Relaxed surfaces of Sm2Ti2O7 (Fd-3m)

Miller indices refer to the conventional cell with roughly a = 10.2 Å. A slab's termination, or an adsorbate's site, needn't be the most stable one. Unless it was free, the lattice is the bulk crystal's, which may come from another functional.

A (331) slab (70 O, 20 Sm and 20 Ti atoms), relaxed in PBEsol with the first 43 atoms held:
110
Lattice="7.2017 0 0 3.6009 15.6958 0 0 0 27.5898" pbc="T T F"
Ti 3.601 4.957 11.639
Ti 7.202 4.957 11.639
Ti 5.401 12.804 11.639
Sm 9.002 12.804 11.639
O 1.8 4.192 11.819
O 3.945 11.644 12.266
O 6.857 11.644 12.266
O 5.401 1.713 12.403
O 1.8 1.239 12.515
Sm 0 0 12.807
Sm 3.601 0 12.807
O 3.256 6.53 12.764
O 7.546 6.53 12.764
Ti 1.8 7.848 12.807
Sm 5.401 7.848 12.807
O 3.256 9.166 12.85
O 7.546 9.166 12.85
O 9.002 14.457 13.099
O 5.401 13.983 13.211
O 3.945 4.051 13.348
O 6.857 4.051 13.348
O 9.002 11.504 13.795
Sm 1.8 2.891 13.975
Ti 5.401 2.891 13.975
Ti 3.601 10.739 13.975
Ti 7.202 10.739 13.975
O 5.401 9.974 14.156
O 3.945 1.731 14.603
O 6.857 1.731 14.603
O 1.8 7.496 14.74
O 5.401 7.022 14.851
Sm 3.601 5.783 15.143
Sm 7.202 5.783 15.143
O 3.945 12.312 15.1
O 6.857 12.312 15.1
Ti 5.401 13.631 15.143
Sm 9.002 13.631 15.143
O 3.945 14.949 15.187
O 6.857 14.949 15.187
O 1.8 4.544 15.436
O 5.401 4.069 15.547
O 3.256 9.834 15.684
O 7.546 9.834 15.684
O 5.401 5.472 7.785
O 1.8 5.848 7.814
Sm 3.542 4.384 8.309
Sm 7.261 4.384 8.309
O 1.8 2.953 8.379
O 5.401 2.576 8.505
O 3.35 8.252 8.832
O 7.452 8.252 8.832
O 5.401 15.009 8.89
Ti 1.8 7.226 9.111
O 9.002 14.542 9.052
Sm 5.401 7.085 9.3
Ti 3.608 14.945 9.496
Ti 7.195 14.945 9.496
O 3.253 5.873 10.012
O 7.55 5.873 10.012
O 9.002 11.245 10.126
Ti 5.401 2.24 10.223
O 5.401 11.747 10.168
O 3.8 0.809 10.311
O 7.002 0.809 10.311
Sm 1.8 2.262 10.427
O 3.938 3.395 10.501
O 6.865 3.395 10.501
Sm 3.526 9.911 10.504
Sm 7.277 9.91 10.504
O 5.401 8.746 10.826
O 9.002 8.241 10.952
O 3.796 14.02 11.03
O 7.007 14.02 11.03
O 5.401 5.703 11.488
O 1.801 1.68 16.141
Ti 9.002 8.783 16.148
Sm 5.401 8.846 16.195
Ti 3.559 0.834 16.37
Ti 7.244 0.834 16.37
O 5.401 0.091 16.531
O 3.29 7.549 16.883
O 7.513 7.549 16.883
O 5.401 13.078 17.17
Ti 5.401 3.672 17.287
O 9.002 12.911 17.339
O 3.971 2.462 17.432
O 6.832 2.462 17.432
Sm 1.8 3.64 17.523
O 3.978 5.002 17.606
O 6.825 5.002 17.606
O 9.002 9.902 17.881
O 4.046 15.631 17.938
O 6.756 15.631 17.937
O 5.401 10.177 17.996
Sm 3.594 11.638 17.976
Sm 7.209 11.638 17.976
Ti 3.486 6.674 18.457
Ti 7.316 6.674 18.457
Ti 5.401 14.271 18.545
Sm 9.002 14.734 18.534
O 5.401 7.129 18.644
O 1.801 5.767 18.709
O 3.855 13.492 19.278
O 6.947 13.492 19.279
Ti 9.002 9.45 19.657
O 3.21 7.93 19.786
O 7.593 7.93 19.786
Sm 5.401 9.046 19.869
O 3.319 10.467 19.963
O 7.483 10.467 19.963

A (110) slab (42 O, 12 Sm and 12 Ti atoms), relaxed in PBEsol with the first 26 atoms held:
66
Lattice="7.2017 0 0 0 10.1848 0 0 0 26.2626" pbc="T T F"
Sm 1.8 2.546 11.331
Ti 5.401 2.546 11.331
Ti 1.8 7.639 11.331
Sm 5.401 7.639 11.331
O 3.945 1.273 11.675
O 6.857 1.273 11.675
O 0.344 8.912 11.675
O 3.256 8.912 11.675
Ti 0 0 13.131
Ti 3.601 0 13.131
O 1.8 0.786 13.131
O 5.401 3.332 13.131
O 1.8 3.819 13.131
Sm 0 5.092 13.131
Sm 3.601 5.092 13.131
O 5.401 6.365 13.131
O 1.8 6.853 13.131
O 5.401 9.399 13.131
O 3.945 1.273 14.587
O 6.857 1.273 14.587
O 0.344 8.912 14.587
O 3.256 8.912 14.587
Sm 1.8 2.546 14.932
Ti 5.401 2.546 14.932
Ti 1.8 7.639 14.932
Sm 5.401 7.639 14.932
O 3.887 1.441 7.486
O 6.915 1.441 7.486
Sm 1.8 2.836 7.802
Ti 5.401 2.377 7.877
O 3.953 3.965 8.12
O 6.849 3.965 8.12
O 1.8 1.449 9.435
O 1.8 4.423 9.512
O 5.401 8.951 9.523
O 5.401 1.802 9.611
Ti 3.709 4.958 9.648
Ti 7.093 4.958 9.648
O 5.401 5.785 9.645
O 1.8 8.645 9.572
Sm 0.03 10.13 9.572
Sm 3.571 10.13 9.572
O 0.355 6.363 10.964
O 3.246 6.363 10.964
O 3.907 3.789 11.05
O 6.895 3.789 11.05
O 3.907 3.789 15.212
O 6.895 3.789 15.212
O 0.355 6.363 15.298
O 3.246 6.363 15.298
Ti 3.709 4.958 16.615
Ti 7.093 4.958 16.615
O 5.401 5.785 16.617
O 5.401 1.802 16.651
O 1.8 8.645 16.691
O 5.401 8.951 16.739
Sm 0.03 10.13 16.69
Sm 3.571 10.13 16.69
O 1.8 1.449 16.827
O 1.8 4.423 16.751
O 3.953 3.965 18.143
O 6.849 3.965 18.143
Ti 5.401 2.377 18.385
Sm 1.8 2.836 18.46
O 3.887 1.441 18.777
O 6.915 1.441 18.777

A (331) slab (70 O, 20 Sm and 20 Ti atoms), relaxed in PBEsol with the first 44 atoms held:
110
Lattice="7.2017 0 0 3.6009 15.6958 0 0 0 27.0056" pbc="T T F"
O 5.401 5.722 11.458
Ti 3.601 4.957 11.639
Ti 7.202 4.957 11.639
Ti 5.401 12.804 11.639
Sm 9.002 12.804 11.639
O 1.8 4.192 11.819
O 3.945 11.644 12.266
O 6.857 11.644 12.266
O 5.401 1.713 12.403
O 1.8 1.239 12.515
Sm 0 0 12.807
Sm 3.601 0 12.807
O 3.256 6.53 12.764
O 7.546 6.53 12.764
Ti 1.8 7.848 12.807
Sm 5.401 7.848 12.807
O 3.256 9.166 12.85
O 7.546 9.166 12.85
O 9.002 14.457 13.099
O 5.401 13.983 13.211
O 3.945 4.051 13.348
O 6.857 4.051 13.348
O 9.002 11.504 13.795
Sm 1.8 2.891 13.975
Ti 5.401 2.891 13.975
Ti 3.601 10.739 13.975
Ti 7.202 10.739 13.975
O 5.401 9.974 14.156
O 3.945 1.731 14.603
O 6.857 1.731 14.603
O 1.8 7.496 14.74
O 5.401 7.022 14.851
Sm 3.601 5.783 15.143
Sm 7.202 5.783 15.143
O 3.945 12.312 15.1
O 6.857 12.312 15.1
Ti 5.401 13.631 15.143
Sm 9.002 13.631 15.143
O 3.945 14.949 15.187
O 6.857 14.949 15.187
O 1.8 4.544 15.436
O 5.401 4.069 15.547
O 3.256 9.834 15.684
O 7.546 9.834 15.684
O 5.401 5.39 7.798
O 1.8 5.731 7.803
O 3.895 11.014 8.06
O 6.907 11.014 8.061
Sm 9.003 12.36 8.089
O 3.926 13.573 8.12
O 6.877 13.574 8.12
O 1.8 2.877 8.333
Ti 5.401 12.022 8.262
Sm 3.569 4.252 8.352
Sm 7.234 4.252 8.352
O 5.401 2.558 8.492
O 3.358 8.085 8.748
O 7.445 8.085 8.748
Ti 1.8 7.057 9.071
Sm 5.401 6.965 9.307
O 5.401 15.539 9.303
O 9.002 14.151 9.532
Ti 3.69 14.79 9.481
Ti 7.113 14.789 9.48
O 3.233 5.828 10.015
O 7.57 5.828 10.016
O 9.002 11.303 9.998
O 5.401 11.751 10.082
Ti 5.401 2.125 10.214
Sm 3.539 9.811 10.15
Sm 7.263 9.811 10.15
O 3.969 0.738 10.346
O 6.834 0.738 10.346
Sm 1.8 1.996 10.298
O 3.935 3.366 10.536
O 6.867 3.366 10.536
O 5.401 8.761 10.778
O 9.002 8.287 10.902
O 3.91 13.967 11.121
O 6.893 13.967 11.121
O 1.8 1.646 16.156
Sm 5.401 8.87 16.186
Ti 3.575 0.747 16.308
Ti 7.228 0.747 16.308
Ti 9.002 8.905 16.343
O 5.401 0.087 16.52
O 3.427 7.561 17.025
O 7.375 7.561 17.025
O 5.401 13.18 17.048
Ti 5.401 3.583 17.269
O 9.002 12.963 17.258
O 3.985 2.47 17.429
O 6.818 2.469 17.429
Sm 1.8 3.45 17.421
Sm 3.618 11.603 17.515
Sm 7.184 11.603 17.515
O 3.82 4.978 17.664
O 6.983 4.978 17.665
O 9.002 10.034 17.825
O 5.401 10.339 17.823
O 4.018 15.614 17.946
O 6.784 15.614 17.946
Ti 3.606 6.568 18.481
Ti 7.196 6.568 18.481
Ti 5.401 14.201 18.544
Sm 9.002 14.674 18.535
O 1.8 6.435 19.115
O 5.401 6.841 19.063
O 3.864 13.344 19.165
O 6.939 13.344 19.165

A (111) slab (28 O, 8 Sm and 8 Ti atoms), relaxed in PBEsol with the first 18 atoms held:
44
Lattice="7.2017 0 0 -3.6009 6.2369 0 0 0 25.7503" pbc="T T F"
O 0.344 2.278 11.233
O 3.256 2.278 11.233
O 1.8 4.8 11.233
Ti 1.8 1.039 11.686
Sm 5.401 1.039 11.686
Ti 0 4.158 11.686
Ti 3.601 4.158 11.686
O -1.8 3.516 12.14
O -3.256 6.038 12.14
O -0.344 6.038 12.14
O 1.8 1.437 13.61
O 0.344 3.959 13.61
O 3.256 3.959 13.61
O 5.401 1.039 13.891
Sm 0 0 14.626
Sm 3.601 0 14.626
Sm -1.8 3.118 14.626
Ti 1.8 3.118 14.626
O -1.8 3.419 7.93
O -3.34 6.086 7.93
O -0.26 6.086 7.93
O 1.8 3.118 8.017
Ti -1.8 5.197 8.551
Sm 0.024 2.093 8.781
Sm 3.576 2.093 8.781
Sm 1.8 5.169 8.781
O 5.401 1.039 9.568
O 1.8 0.605 9.922
O -0.377 4.375 9.922
O 3.977 4.375 9.922
O 0.269 2.234 15.72
O 3.332 2.234 15.72
O 1.8 4.887 15.72
O -1.8 5.197 15.697
Ti 0.069 2.119 17.529
Ti 3.532 2.119 17.529
Ti 1.8 5.118 17.529
O 4.003 0.232 17.578
O 6.799 0.232 17.578
O 5.401 2.654 17.578
Sm -1.8 5.197 17.854
O 1.8 1.478 18.113
O 0.38 3.938 18.113
O 3.221 3.938 18.113
